Relaxed structures: P21/c Pd7Se2(100) on P21/c MoO2(010)

1 cell of Pd7Se2(100) on 2 of MoO2(010), with [010] along [100]; the film is strained by +3.8% and +2.4% in the plane and −4.5% along its normal. The learned potential PET-MAD placed the film on the substrate, for up to three pairs of terminations. DFT then relaxed up to 6 Å on each side of the interface, with the rest of the substrate held and the rest of the film rigid, and the same atoms of each slab alone.

The interface (20 Mo, 40 O, 42 Pd and 12 Se atoms), relaxed in r2SCAN+rVV10:
114
Lattice="5.5338 0 0 0.1365 9.7422 0 0 0 40.96" pbc="T T F"
O 0.161 0.01 6.505
O 2.996 4.881 6.505
O 4.679 2.703 6.799
O 1.98 7.574 6.799
Mo 4.905 1.095 7.852
Mo 3.567 3.765 7.949
Mo 2.207 5.966 7.852
Mo 0.868 8.637 7.949
O 3.235 1.939 8.718
O 0.536 6.81 8.718
O 1.826 4.236 8.783
O 4.662 9.107 8.783
O 0.453 1.832 9.175
O 4.734 4.432 9.246
O 3.288 6.703 9.175
O 2.036 9.303 9.246
Mo 2.061 1.383 10.268
Mo 0.754 3.479 10.329
Mo 4.896 6.254 10.268
Mo 3.589 8.35 10.329
O 3.636 0.44 11.209
O 0.937 5.311 11.209
O 2.386 3.035 11.322
O 5.221 7.906 11.322
O 0.956 0.585 11.629
O 3.792 5.456 11.629
O 5.042 2.874 11.716
O 2.343 7.745 11.716
Mo 4.865 1.039 12.67
Mo 3.504 3.832 12.746
Mo 2.166 5.91 12.67
Mo 0.806 8.703 12.746
O 3.308 1.976 13.639
O 0.618 6.855 13.639
O 1.848 4.254 13.727
O 4.682 9.129 13.74
O 0.435 1.821 14.102
O 3.276 6.703 14.082
O 4.729 4.411 14.186
O 2.02 9.284 14.19
Mo 2.079 1.401 15.103
Mo 4.915 6.273 15.098
Mo 0.785 3.479 15.164
Mo 3.591 8.343 15.171
O 1.001 5.345 15.999
O 3.684 0.455 16.056
O 2.504 3.064 16.104
O 5.266 7.949 16.155
O 3.833 5.521 16.531
O 1.035 0.618 16.599
O 5.161 2.934 16.71
O 2.39 7.786 16.676
Mo 4.813 1.068 17.43
Mo 2.093 5.927 17.476
Mo 3.48 3.885 17.612
Mo 0.761 8.678 17.661
O 1.692 4.187 18.319
O 3.494 2.047 18.434
O 0.546 6.787 18.356
O 4.563 9.219 18.592
Pd 4.271 6.038 19.393
Pd 2.761 8.484 19.68
Pd 0.345 0.364 19.87
Pd 4.261 3.189 20.092
Pd 1.403 3.601 20.262
Se 2.293 5.945 20.736
Se 2.233 1.29 20.975
Pd 0.463 7.498 21.041
Pd 5.191 5.002 21.945
Pd 4.204 0.172 21.992
Pd 0.488 2.303 22.419
Pd 3.492 7.217 22.389
Pd 2.462 4.407 22.695
Pd 1.616 9.306 22.678
Se 4.527 3.59 23.834
Pd 1.045 6.57 23.789
Se 5.035 8.496 23.831
Pd 2.884 1.702 23.869
Pd 5.54 0.978 24.823
Pd 3.938 5.85 24.824
Pd 1.127 3.832 25.134
Pd 2.864 8.684 25.134
Se 2.077 1.261 26.149
Pd 3.738 3.135 26.14
Pd 0.245 8 26.146
Se 1.87 6.124 26.157
Pd 4.191 0.459 27.212
Pd 5.258 5.328 27.227
Pd 0.569 2.58 27.63
Pd 3.402 7.452 27.638
Pd 1.548 9.579 28.035
Pd 2.482 4.698 28.05
Pd 2.933 2.028 29.122
Se 4.597 3.898 29.113
Pd 1.024 6.9 29.119
Se 4.941 8.782 29.11
Pd 5.544 1.3 30.116
Pd 3.952 6.175 30.118
Pd 1.169 4.145 30.418
Pd 2.829 8.996 30.412
Pd 3.802 3.399 31.412
Pd 0.19 8.262 31.41
Se 2.071 1.604 31.468
Se 1.887 6.46 31.473
Pd 4.193 0.64 32.479
Pd 5.247 5.499 32.512
Pd 0.51 2.82 32.982
Pd 3.472 7.695 32.976
Pd 1.414 0.14 33.274
Pd 2.478 5.003 33.292
Pd 3.012 2.441 34.043
Pd 0.957 7.325 34.008
Se 4.586 4.195 34.447
Se 4.944 9.088 34.429

The strained slab of P21/c Pd7Se2(100) alone (42 Pd and 12 Se atoms), relaxed in r2SCAN+rVV10:
54
Lattice="5.5338 0 0 0.1365 9.7422 0 0 0 28" pbc="T T F"
Se 3.015 1.035 6.625
Se 1.002 5.834 6.624
Pd 1.502 3.473 7.107
Pd 2.651 8.388 7.107
Pd 0.715 0.846 7.214
Pd 3.302 5.729 7.207
Pd 4.106 2.892 7.713
Pd 5.604 7.757 7.728
Pd 4.115 0.224 8.73
Pd 5.437 5.091 8.742
Pd 0.646 2.364 9.445
Pd 3.48 7.235 9.434
Pd 2.547 4.475 9.564
Pd 1.611 9.349 9.574
Pd 3.043 1.733 10.688
Se 4.594 3.708 10.663
Pd 1.057 6.61 10.672
Se 5.067 8.596 10.658
Pd 0.075 1.006 11.684
Pd 4.006 5.878 11.684
Pd 1.195 3.86 11.994
Pd 2.932 8.713 11.994
Se 2.146 1.289 13.009
Pd 3.806 3.163 13
Se 1.939 6.152 13.018
Pd 0.313 8.028 13.006
Pd 4.259 0.487 14.072
Pd 5.326 5.356 14.087
Pd 0.637 2.608 14.49
Pd 3.47 7.48 14.498
Pd 2.55 4.726 14.91
Pd 1.617 9.608 14.895
Pd 3.001 2.057 15.982
Se 4.666 3.926 15.973
Pd 1.092 6.928 15.979
Se 5.01 8.81 15.97
Pd 0.078 1.328 16.976
Pd 4.02 6.203 16.978
Pd 1.237 4.173 17.278
Pd 2.898 9.024 17.272
Se 2.139 1.632 18.328
Pd 3.871 3.427 18.272
Se 1.955 6.488 18.333
Pd 0.258 8.291 18.27
Pd 4.261 0.668 19.339
Pd 5.315 5.527 19.372
Pd 0.579 2.849 19.842
Pd 3.54 7.723 19.836
Pd 1.483 0.168 20.134
Pd 2.547 5.031 20.152
Pd 3.08 2.469 20.903
Pd 1.025 7.354 20.868
Se 4.654 4.223 21.307
Se 5.012 9.116 21.289

The interface (20 Mo, 40 O, 42 Pd and 12 Se atoms), relaxed in r2SCAN+rVV10:
114
Lattice="5.5338 0 0 0.1365 9.7422 0 0 0 40.96" pbc="T T F"
O 0.161 0.01 6.51
O 2.996 4.881 6.51
O 4.679 2.703 6.804
O 1.98 7.574 6.804
Mo 4.905 1.095 7.857
Mo 2.207 5.966 7.857
Mo 3.567 3.765 7.953
Mo 0.868 8.637 7.953
O 3.235 1.939 8.723
O 0.536 6.81 8.723
O 1.826 4.236 8.787
O 4.662 9.107 8.787
O 0.453 1.832 9.18
O 3.288 6.703 9.18
O 4.734 4.432 9.251
O 2.036 9.303 9.251
Mo 2.061 1.383 10.273
Mo 0.754 3.479 10.334
Mo 4.896 6.254 10.273
Mo 3.589 8.35 10.334
O 3.636 0.44 11.214
O 0.937 5.311 11.214
O 2.386 3.035 11.327
O 5.221 7.906 11.327
O 0.956 0.585 11.634
O 3.792 5.456 11.634
O 5.042 2.874 11.721
O 2.343 7.745 11.721
Mo 4.865 1.039 12.675
Mo 2.166 5.91 12.675
Mo 3.504 3.832 12.751
Mo 0.806 8.703 12.751
O 0.603 6.85 13.639
O 3.312 1.982 13.659
O 1.841 4.248 13.735
O 4.677 9.131 13.732
O 0.438 1.816 14.104
O 3.258 6.714 14.098
O 4.72 4.413 14.201
O 2.025 9.291 14.205
Mo 2.089 1.396 15.127
Mo 4.894 6.288 15.085
Mo 0.781 3.459 15.158
Mo 3.617 8.38 15.166
O 0.977 5.328 15.991
O 3.704 0.496 16.056
O 5.312 7.967 16.099
O 2.449 3.08 16.181
O 1.033 0.635 16.59
O 3.846 5.527 16.57
O 2.453 7.786 16.732
O 5.158 2.961 16.762
Mo 2.033 5.986 17.375
Mo 4.867 1.017 17.535
Mo 3.541 3.826 17.638
Mo 0.707 8.725 17.659
O 0.535 6.727 18.214
O 3.39 2.135 18.479
O 4.543 9.188 18.509
O 2.676 5.03 18.881
Pd 5.28 5.238 19.433
Pd 1.671 1.037 19.468
Se 1.471 8.473 20.205
Pd 4.618 1.611 20.41
Se 0.769 3.295 20.472
Pd 2.928 6.526 20.507
Pd 3.472 9.084 21.467
Pd 4.167 4.184 21.598
Pd 5.423 7.092 21.643
Pd 2.414 2.09 22.017
Pd 0.547 0.073 22.152
Pd 1.49 4.867 22.188
Se 3.921 5.934 23.249
Se 4.015 0.803 23.333
Pd 2.098 7.56 23.298
Pd 0.054 2.724 23.384
Pd 2.992 3.622 24.298
Pd 4.809 8.254 24.277
Pd 1.942 0.511 24.633
Pd 0.342 5.401 24.633
Pd 4.864 1.208 25.638
Se 0.991 3.082 25.648
Pd 2.961 6.085 25.645
Se 1.335 7.962 25.656
Pd 4.412 3.884 26.71
Pd 3.482 8.757 26.725
Pd 2.5 1.763 27.129
Pd 5.337 6.633 27.137
Pd 1.657 4.506 27.534
Pd 0.724 9.387 27.549
Se 4.005 0.445 28.611
Pd 0.136 2.314 28.62
Se 3.798 5.303 28.608
Pd 2.181 7.185 28.617
Pd 3.057 2.997 29.629
Pd 4.796 7.867 29.629
Pd 1.911 0.138 29.889
Pd 0.365 5.019 29.885
Pd 4.855 0.894 30.895
Pd 2.954 5.766 30.898
Se 0.947 2.794 30.975
Se 1.369 7.684 30.985
Pd 4.413 3.655 32.048
Pd 3.471 8.533 32.045
Pd 2.52 1.453 32.289
Pd 5.303 6.326 32.273
Pd 1.661 4.235 32.789
Pd 0.701 9.119 32.817
Pd 0.286 1.967 33.714
Pd 2.029 6.821 33.672
Se 3.804 5.216 34.04
Se 4.017 0.361 34.05
Pd 3.321 2.803 34.502
Pd 4.521 7.664 34.488

The strained slab of P21/c Pd7Se2(100) alone (42 Pd and 12 Se atoms), relaxed in r2SCAN+rVV10:
54
Lattice="5.5338 0 0 0.1365 9.7422 0 0 0 28" pbc="T T F"
Pd 1.716 0.912 6.622
Pd 0.489 5.822 6.643
Se 0.89 3.415 7.103
Se 1.338 8.284 7.119
Pd 4.707 1.744 7.395
Pd 3.062 6.647 7.425
Pd 4.328 4.331 8.293
Pd 3.508 9.22 8.322
Pd 2.436 2.28 8.803
Pd 5.335 7.147 8.855
Pd 0.595 0.077 9.081
Pd 1.606 4.948 9.076
Se 3.998 0.964 10.158
Pd 0.094 2.819 10.207
Se 3.751 5.795 10.165
Pd 2.18 7.685 10.208
Pd 3.031 3.594 11.205
Pd 4.774 8.487 11.212
Pd 1.913 0.684 11.502
Pd 0.313 5.574 11.502
Pd 4.835 1.381 12.507
Se 0.962 3.255 12.516
Pd 2.932 6.259 12.514
Se 1.306 8.135 12.525
Pd 4.383 4.057 13.579
Pd 3.453 8.93 13.594
Pd 2.471 1.936 13.997
Pd 5.308 6.807 14.005
Pd 1.628 4.679 14.403
Pd 0.695 9.56 14.418
Se 3.976 0.618 15.48
Pd 0.107 2.488 15.489
Se 3.769 5.476 15.477
Pd 2.152 7.358 15.486
Pd 3.028 3.17 16.498
Pd 4.767 8.04 16.498
Pd 1.882 0.311 16.758
Pd 0.336 5.192 16.753
Pd 4.826 1.067 17.764
Se 0.918 2.968 17.844
Pd 2.925 5.939 17.767
Se 1.34 7.857 17.853
Pd 4.384 3.828 18.917
Pd 3.442 8.706 18.913
Pd 5.274 6.499 19.142
Pd 2.491 1.627 19.158
Pd 1.632 4.408 19.658
Pd 0.672 9.292 19.686
Pd 2 6.994 20.541
Pd 0.258 2.14 20.583
Se 3.988 0.534 20.919
Se 3.775 5.389 20.909
Pd 3.292 2.976 21.37
Pd 4.492 7.837 21.357

The interface (20 Mo, 40 O, 42 Pd and 12 Se atoms), relaxed in r2SCAN+rVV10:
114
Lattice="5.5338 0 0 0.1365 9.7422 0 0 0 43.2" pbc="T T F"
O 0.161 0.01 7.593
O 2.996 4.881 7.593
O 4.679 2.703 7.887
O 1.98 7.574 7.887
Mo 4.905 1.095 8.94
Mo 2.207 5.966 8.94
Mo 3.567 3.765 9.036
Mo 0.868 8.637 9.036
O 3.235 1.939 9.805
O 0.536 6.81 9.805
O 1.826 4.236 9.87
O 4.662 9.107 9.87
O 0.453 1.832 10.262
O 4.734 4.432 10.334
O 3.288 6.703 10.262
O 2.036 9.303 10.334
Mo 2.061 1.383 11.356
Mo 0.754 3.479 11.416
Mo 4.896 6.254 11.356
Mo 3.589 8.35 11.416
O 3.636 0.44 12.297
O 0.937 5.311 12.297
O 2.386 3.035 12.41
O 5.221 7.906 12.41
O 0.956 0.585 12.716
O 3.792 5.456 12.716
O 5.042 2.874 12.804
O 2.343 7.745 12.804
Mo 4.865 1.039 13.758
Mo 3.504 3.832 13.834
Mo 2.166 5.91 13.758
Mo 0.806 8.703 13.834
O 3.315 1.983 14.727
O 0.617 6.849 14.743
O 1.859 4.266 14.842
O 4.678 9.125 14.823
O 0.443 1.841 15.181
O 3.277 6.683 15.176
O 4.73 4.408 15.287
O 2.022 9.278 15.277
Mo 2.082 1.421 16.171
Mo 4.919 6.242 16.2
Mo 3.594 8.321 16.229
Mo 0.784 3.494 16.276
O 3.674 0.448 17.123
O 0.993 5.353 17.17
O 5.264 7.947 17.233
O 2.477 3.034 17.259
O 1.014 0.622 17.625
O 3.844 5.494 17.663
O 5.157 2.932 17.798
O 2.464 7.792 17.81
Mo 4.794 1.039 18.487
Mo 2.166 5.904 18.626
Mo 0.798 8.633 18.618
Mo 3.476 3.853 18.757
O 3.618 2.022 19.57
O 1.752 4.271 19.647
O 0.835 6.997 19.63
O 4.637 9.187 19.608
Pd 5.233 4.543 20.56
Pd 0.544 0.125 20.82
Se 3.487 6.179 21.044
Se 2.569 1.093 21.662
Pd 5.537 7.245 21.988
Pd 0.66 2.522 22.166
Pd 1.794 5.174 22.527
Pd 2.629 7.954 22.723
Pd 3.587 3.128 22.808
Pd 4.45 0.179 22.924
Se 0.121 4.062 23.962
Pd 4.107 5.989 24.047
Se 0.656 8.55 24.04
Pd 1.942 0.909 24.061
Pd 4.946 1.854 25.045
Pd 1.198 6.364 25.06
Pd 2.207 3.583 25.282
Pd 3.993 8.517 25.345
Pd 1.393 9.212 26.347
Se 2.917 1.344 26.357
Pd 4.886 4.347 26.354
Se 3.26 6.223 26.365
Pd 0.804 2.146 27.42
Pd 5.407 7.019 27.435
Pd 4.425 0.025 27.838
Pd 1.729 4.895 27.846
Pd 3.583 2.767 28.243
Pd 2.649 7.649 28.258
Pd 2.061 0.576 29.33
Se 0.189 3.565 29.317
Pd 4.107 5.447 29.327
Se 0.534 8.449 29.321
Pd 4.983 1.258 30.338
Pd 1.188 6.128 30.338
Pd 2.262 3.294 30.649
Pd 3.999 8.146 30.649
Pd 4.863 4.017 31.645
Pd 1.411 8.884 31.622
Se 2.873 1.092 31.679
Se 3.296 5.977 31.698
Pd 0.845 1.851 32.775
Pd 5.366 6.74 32.765
Pd 1.702 4.613 32.928
Pd 4.591 9.479 32.911
Pd 3.763 2.458 33.559
Pd 2.425 7.347 33.574
Pd 2.427 0.28 34.612
Pd 3.821 5.133 34.557
Pd 1.671 3.062 35.154
Pd 4.51 7.904 35.153
Pd 5.328 0.804 35.287
Pd 0.887 5.747 35.292
Se 4.885 3.254 35.643
Se 1.28 8.245 35.633

The strained slab of P21/c Pd7Se2(100) alone (42 Pd and 12 Se atoms), relaxed in r2SCAN+rVV10:
54
Lattice="5.5338 0 0 0.1365 9.7422 0 0 0 28" pbc="T T F"
Se 2.938 1.725 6.715
Se 3.397 6.616 6.73
Pd 4.902 4.814 7.112
Pd 1.546 9.676 7.092
Pd 0.816 2.496 7.842
Pd 5.548 7.371 7.862
Pd 4.437 0.37 8.146
Pd 1.886 5.245 8.143
Pd 3.574 3.064 8.626
Pd 2.818 7.948 8.66
Pd 2.162 0.913 9.716
Se 0.331 4.003 9.668
Pd 4.171 5.767 9.713
Se 0.587 8.886 9.668
Pd 5.063 1.716 10.672
Pd 1.292 6.564 10.677
Pd 2.34 3.664 11.05
Pd 4.112 8.518 11.052
Se 3.007 1.366 12.021
Pd 4.976 4.369 12.018
Se 3.351 6.245 12.029
Pd 1.483 9.234 12.011
Pd 0.894 2.168 13.083
Pd 5.497 7.041 13.099
Pd 4.515 0.047 13.502
Pd 1.819 4.917 13.51
Pd 3.673 2.789 13.907
Pd 2.739 7.671 13.922
Pd 2.151 0.598 14.993
Se 0.279 3.587 14.981
Pd 4.197 5.469 14.991
Se 0.624 8.471 14.985
Pd 5.073 1.28 16.002
Pd 1.278 6.15 16.002
Pd 2.352 3.316 16.313
Pd 4.089 8.169 16.313
Se 2.963 1.114 17.343
Pd 4.953 4.039 17.309
Pd 1.501 8.906 17.286
Se 3.386 5.999 17.362
Pd 0.935 1.874 18.439
Pd 5.456 6.763 18.428
Pd 1.792 4.636 18.592
Pd 4.681 9.501 18.575
Pd 3.853 2.48 19.222
Pd 2.515 7.369 19.237
Pd 3.911 5.155 20.221
Pd 2.517 0.302 20.275
Pd 1.761 3.085 20.818
Pd 4.6 7.926 20.816
Pd 5.418 0.826 20.951
Pd 0.977 5.769 20.956
Se 4.975 3.276 21.307
Se 1.37 8.267 21.297
